Relaxed structures from a DFT study of the Σ3 (774)/(558)[1-10] asymmetric tilt grain boundary in bcc W

They can include metastable forms and reference structures, such as a clean host or a free molecule. Learned potentials proposed many of the starting structures, and made any amorphous part.

One form of the boundary (W88), relaxed in r2SCAN:
88
Lattice="4.4816 0 0 -2.2408 11.9627 0.0034 0 -1.2336 26.7753" pbc="T T T"
W 2.241 0 0
W 2.241 5.247 0.291
W 2.241 10.488 0.593
W 0 3.774 0.898
W 0 9.027 1.188
W 2.241 2.301 1.489
W 2.241 7.551 1.792
W 0 0.835 2.057
W 0 6.082 2.378
W 0 11.331 2.69
W 2.241 4.618 2.943
W 2.241 9.852 3.277
W 0 3.141 3.578
W 0 8.392 3.833
W 2.241 1.675 4.155
W 2.241 6.912 4.463
W 0 0.238 4.655
W 0 5.441 5.039
W 0 10.698 5.438
W 2.241 4.013 5.5
W 2.241 9.205 5.935
W 0 2.449 6.401
W 0 7.753 6.371
W 2.241 11.614 7.093
W 2.241 6.207 7.28
W 2.241 3.362 7.904
W 2.241 0.684 8.058
W 0 9.904 8.231
W 0 7.13 8.785
W 0 4.44 8.942
W 0 1.72 9.225
W 2.241 10.901 9.549
W 2.241 8.213 9.833
W 2.241 5.483 10.109
W 2.241 2.75 10.451
W 2.241 0.023 10.714
W 0 9.257 10.995
W 0 6.521 11.336
W 0 3.799 11.605
W 0 1.067 11.896
W 2.241 10.307 12.203
W 2.241 7.58 12.493
W 2.241 4.849 12.781
W 2.241 2.111 13.104
W 2.241 -0.613 13.388
W 0 8.625 13.671
W 0 5.887 13.994
W 0 3.157 14.283
W 0 0.429 14.573
W 2.241 9.669 14.88
W 2.241 6.937 15.17
W 2.241 4.215 15.439
W 2.241 1.48 15.781
W 0 10.714 16.061
W 0 7.986 16.325
W 0 5.254 16.667
W 0 2.523 16.943
W 0 -0.164 17.226
W 2.241 9.016 17.55
W 2.241 6.297 17.834
W 2.241 3.607 17.991
W 2.241 0.832 18.545
W 0 10.053 18.718
W 0 7.375 18.871
W 0 4.53 19.496
W 0 -0.877 19.682
W 2.241 2.984 20.405
W 2.241 8.288 20.375
W 0 1.532 20.84
W 2.241 0.038 21.338
W 0 6.723 21.276
W 2.241 5.295 21.737
W 2.241 10.499 22.121
W 0 3.825 22.312
W 0 9.061 22.62
W 2.241 2.345 22.943
W 2.241 7.596 23.198
W 0 0.884 23.499
W 0 6.119 23.833
W 2.241 -0.594 24.086
W 2.241 4.655 24.398
W 2.241 9.901 24.718
W 0 3.185 24.984
W 0 8.436 25.287
W 2.241 1.71 25.588
W 2.241 6.963 25.878
W 0 0.249 26.183
W 0 5.49 26.484

One form of the boundary (W88), relaxed in r2SCAN:
88
Lattice="4.4816 0 0 -2.2408 11.9627 0.0007 0 -1.093 26.7539" pbc="T T T"
W 0 2.614 0.15
W 0 7.871 0.444
W 2.241 1.152 0.724
W 2.241 6.402 1.031
W 2.241 11.645 1.349
W 0 4.938 1.629
W 0 10.163 1.944
W 2.241 3.451 2.236
W 2.241 8.703 2.502
W 0 1.996 2.817
W 0 7.226 3.122
W 2.241 0.551 3.319
W 2.241 5.752 3.716
W 2.241 11.03 4.106
W 0 4.275 4.239
W 0 9.528 4.607
W 2.241 2.773 4.986
W 2.241 8.087 5.063
W 2.241 -0.022 5.767
W 0 6.612 5.886
W 2.241 5.129 6.374
W 0 1.047 6.718
W 0 3.725 6.726
W 2.241 10.289 6.903
W 2.241 7.563 7.515
W 2.241 2.163 7.811
W 0 11.28 8.233
W 0 8.608 8.506
W 0 5.861 8.687
W 0 3.135 9.178
W 0 0.409 9.365
W 2.241 9.645 9.666
W 2.241 6.865 9.985
W 2.241 4.18 10.278
W 2.241 1.454 10.54
W 0 10.695 10.866
W 0 7.96 11.147
W 0 5.237 11.438
W 0 2.487 11.766
W 0 -0.227 12.054
W 2.241 8.997 12.323
W 2.241 6.276 12.643
W 2.241 3.548 12.92
W 2.241 0.823 13.231
W 0 10.049 13.523
W 0 7.323 13.834
W 0 4.595 14.111
W 0 1.875 14.431
W 2.241 11.098 14.7
W 2.241 8.385 14.988
W 2.241 5.634 15.316
W 2.241 2.912 15.607
W 2.241 0.176 15.888
W 0 9.417 16.214
W 0 6.691 16.476
W 0 4.006 16.769
W 0 1.226 17.088
W 2.241 10.462 17.389
W 2.241 7.736 17.576
W 2.241 5.01 18.067
W 2.241 2.264 18.248
W 2.241 -0.409 18.521
W 0 8.709 18.943
W 0 3.309 19.239
W 0 0.583 19.851
W 2.241 7.146 20.028
W 2.241 9.825 20.036
W 0 5.742 20.38
W 2.241 4.259 20.868
W 0 10.893 20.987
W 0 2.784 21.691
W 0 8.098 21.768
W 2.241 1.344 22.147
W 2.241 6.596 22.515
W 0 -0.159 22.648
W 0 5.119 23.038
W 0 10.321 23.435
W 2.241 3.646 23.632
W 2.241 8.875 23.937
W 0 2.168 24.252
W 0 7.42 24.518
W 2.241 0.708 24.81
W 2.241 5.934 25.125
W 0 -0.774 25.405
W 0 4.469 25.723
W 0 9.72 26.03
W 2.241 3 26.31
W 2.241 8.257 26.604

One form of the boundary (W89), relaxed in r2SCAN:
89
Lattice="4.4816 0 0 -2.2408 11.9627 -0.0031 0 4.2097 27.0458" pbc="T T T"
W 1.12 8.608 0.16
W 3.361 1.892 0.455
W -1.12 7.133 0.734
W 1.12 0.413 1.045
W 1.12 5.672 1.324
W 1.12 10.922 1.624
W 3.361 4.189 1.932
W -1.12 9.475 2.169
W 1.12 2.726 2.517
W 1.12 7.994 2.852
W 3.361 1.229 3.08
W 3.361 6.491 3.408
W -1.12 11.717 3.787
W 1.12 5.038 3.966
W 3.361 3.565 4.602
W -1.12 8.879 4.656
W 1.12 2.109 5.179
W 1.12 10.063 5.521
W 1.12 7.326 5.59
W 1.12 12.717 5.604
W 3.361 5.867 6.092
W 1.12 4.429 6.491
W -1.12 11.135 6.634
W -1.12 8.366 7.122
W 3.361 2.917 7.434
W 1.12 12.073 8.024
W 1.12 9.361 8.181
W 1.12 6.614 8.377
W 1.12 3.861 8.92
W -1.12 13.129 9.096
W -1.12 10.413 9.38
W -1.12 7.634 9.645
W 3.361 4.945 9.964
W 3.361 2.218 10.253
W 1.12 11.434 10.587
W 1.12 8.712 10.854
W 1.12 5.991 11.128
W 1.12 3.252 11.472
W -1.12 12.493 11.744
W -1.12 9.753 12.033
W 3.361 7.041 12.324
W 3.361 4.315 12.627
W 1.12 13.545 12.92
W 1.12 10.806 13.242
W 1.12 8.083 13.523
W 1.12 5.36 13.805
W 1.12 2.621 14.127
W -1.12 11.851 14.42
W -1.12 9.125 14.723
W 3.361 6.412 15.014
W 3.361 3.673 15.302
W 1.12 12.913 15.575
W 1.12 10.175 15.919
W 1.12 7.453 16.192
W 1.12 4.731 16.46
W -1.12 13.947 16.794
W -1.12 11.221 17.083
W 3.361 8.531 17.402
W 3.361 5.753 17.667
W 3.361 3.036 17.951
W 1.12 12.305 18.127
W 1.12 9.552 18.67
W 1.12 6.804 18.866
W 1.12 4.092 19.023
W -1.12 13.249 19.612
W 3.361 7.8 19.925
W 3.361 5.03 20.412
W 1.12 11.736 20.556
W -1.12 10.298 20.955
W 1.12 3.448 21.443
W 1.12 6.103 21.526
W 1.12 8.839 21.457
W 1.12 14.056 21.868
W 3.361 7.287 22.391
W -1.12 12.6 22.445
W 1.12 11.128 23.081
W 3.361 4.449 23.259
W -1.12 9.675 23.638
W -1.12 14.936 23.967
W 1.12 8.171 24.195
W 1.12 13.439 24.53
W 3.361 6.69 24.878
W -1.12 11.976 25.115
W 1.12 5.244 25.423
W 1.12 10.494 25.723
W 1.12 15.752 26.002
W 3.361 9.032 26.313
W -1.12 14.274 26.591
W 1.12 7.558 26.887

One form of the boundary (W176), relaxed in r2SCAN:
176
Lattice="8.9633 0 0.0013 -2.2408 11.9627 -0.0026 -4.4839 3.7256 26.7476" pbc="T T T"
W -1.125 8.605 0.169
W 3.366 8.605 0.169
W 1.12 1.891 0.419
W 5.602 1.889 0.431
W 1.12 7.133 0.747
W 5.603 7.136 0.769
W 3.363 0.417 1.037
W 7.841 0.415 1.038
W -1.119 5.669 1.32
W 3.36 5.669 1.319
W -1.127 10.902 1.642
W 3.367 10.902 1.645
W 1.121 4.195 1.922
W 5.601 4.204 1.927
W 1.12 9.442 2.216
W 5.602 9.44 2.269
W 3.362 2.724 2.502
W 7.841 2.724 2.502
W -1.135 7.979 2.861
W 3.376 7.977 2.861
W 1.118 1.25 3.064
W 5.603 1.254 3.069
W 1.12 6.487 3.4
W 5.602 6.516 3.44
W 1.12 11.736 3.71
W 5.602 11.733 3.726
W -1.141 5.047 3.976
W 3.381 5.044 3.976
W -1.143 10.25 4.362
W 3.384 10.251 4.362
W 1.122 3.549 4.573
W 5.601 3.577 4.586
W 1.121 8.818 4.793
W 5.601 8.795 5.065
W 3.363 2.081 5.159
W 7.84 2.09 5.157
W -1.131 7.299 5.537
W 3.373 7.297 5.537
W -1.119 12.636 5.601
W 3.359 12.637 5.599
W 1.121 5.811 6.063
W 5.602 5.966 6.299
W 1.121 11.028 6.449
W -1.135 4.381 6.46
W 3.378 4.376 6.459
W 5.601 11.078 6.455
W 1.122 8.197 7.183
W 1.117 2.784 7.345
W 5.604 2.761 7.352
W -1.268 9.11 7.884
W 3.514 9.108 7.88
W -1.118 11.82 7.929
W 3.361 11.819 7.927
W -1.107 6.467 8.258
W 3.348 6.464 8.26
W -1.112 3.621 8.812
W 3.352 3.62 8.809
W -3.361 12.911 8.95
W 1.122 12.901 8.943
W 1.12 10.175 9.218
W 5.604 10.156 9.181
W 5.602 7.417 9.414
W 1.121 7.42 9.566
W 1.12 4.717 9.839
W 5.602 4.743 9.788
W 1.125 1.975 10.119
W 5.598 1.982 10.116
W -1.126 11.185 10.432
W 3.368 11.185 10.43
W -1.139 8.481 10.689
W 3.381 8.48 10.688
W -1.125 5.763 10.988
W 3.367 5.763 10.988
W -1.125 3.024 11.339
W 3.367 3.021 11.335
W -3.361 12.246 11.595
W 1.122 12.248 11.596
W -3.36 9.509 11.865
W 1.121 9.516 11.875
W 1.121 6.805 12.2
W 5.603 6.805 12.171
W 1.121 4.079 12.491
W 5.603 4.085 12.488
W -1.119 13.299 12.765
W 3.361 13.299 12.762
W -1.121 10.558 13.091
W 3.364 10.558 13.09
W -1.126 7.841 13.375
W 3.368 7.842 13.374
W -1.121 5.125 13.659
W 3.363 5.125 13.658
W -1.119 2.384 13.987
W 3.361 2.384 13.984
W -3.361 11.598 14.261
W 1.121 11.604 14.258
W 1.122 8.878 14.549
W -3.36 8.878 14.578
W 1.121 6.167 14.874
W 5.603 6.175 14.884
W 1.12 3.435 15.153
W 5.604 3.438 15.154
W -1.124 12.662 15.414
W 3.368 12.66 15.41
W -1.124 9.92 15.761
W 3.367 9.92 15.761
W -1.139 7.203 16.061
W 3.381 7.202 16.06
W -1.126 4.499 16.319
W 3.368 4.498 16.317
W -3.356 13.701 16.633
W 1.117 13.708 16.63
W 1.122 10.966 16.91
W -3.36 10.94 16.961
W 1.122 8.263 17.183
W -3.36 8.266 17.335
W 1.122 5.508 17.531
W -3.362 5.527 17.568
W 1.121 2.782 17.806
W 5.603 2.772 17.799
W -1.11 12.063 17.94
W 3.354 12.062 17.937
W -1.106 9.219 18.489
W 3.349 9.216 18.491
W -1.119 3.865 18.822
W 3.36 3.863 18.82
W -1.271 6.575 18.869
W 3.51 6.573 18.865
W -3.362 12.922 19.397
W 1.126 12.899 19.404
W 1.12 7.486 19.566
W -3.359 4.605 20.294
W 1.121 4.655 20.3
W -1.135 11.307 20.29
W 3.378 11.302 20.288
W -3.36 9.717 20.45
W 1.121 9.872 20.686
W -1.116 3.046 21.15
W 3.361 3.047 21.148
W -1.13 8.386 21.212
W 3.373 8.384 21.212
W -5.598 13.593 21.592
W -1.12 13.602 21.59
W -3.359 6.888 21.684
W 1.122 6.865 21.956
W -3.359 12.106 22.163
W 1.121 12.134 22.176
W -1.142 5.432 22.387
W 3.385 5.434 22.387
W -1.139 10.639 22.773
W 3.383 10.636 22.773
W 1.122 3.947 23.039
W -3.36 3.95 23.023
W -3.359 9.167 23.309
W 1.122 9.196 23.349
W -3.361 14.429 23.68
W 1.124 14.433 23.685
W -1.133 7.706 23.888
W 3.378 7.704 23.888
W -5.599 12.959 24.247
W -1.12 12.959 24.247
W -3.36 6.243 24.48
W 1.122 6.241 24.533
W -3.359 11.479 24.822
W 1.121 11.488 24.827
W -1.125 4.781 25.104
W 3.369 4.781 25.107
W -1.118 10.014 25.43
W 3.362 10.014 25.429
W -5.599 15.269 25.711
W -1.12 15.266 25.712
W -3.36 8.547 25.98
W 1.123 8.55 26.002
W -3.36 13.794 26.318
W 1.122 13.792 26.33
W -1.123 7.078 26.58
W 3.367 7.079 26.58
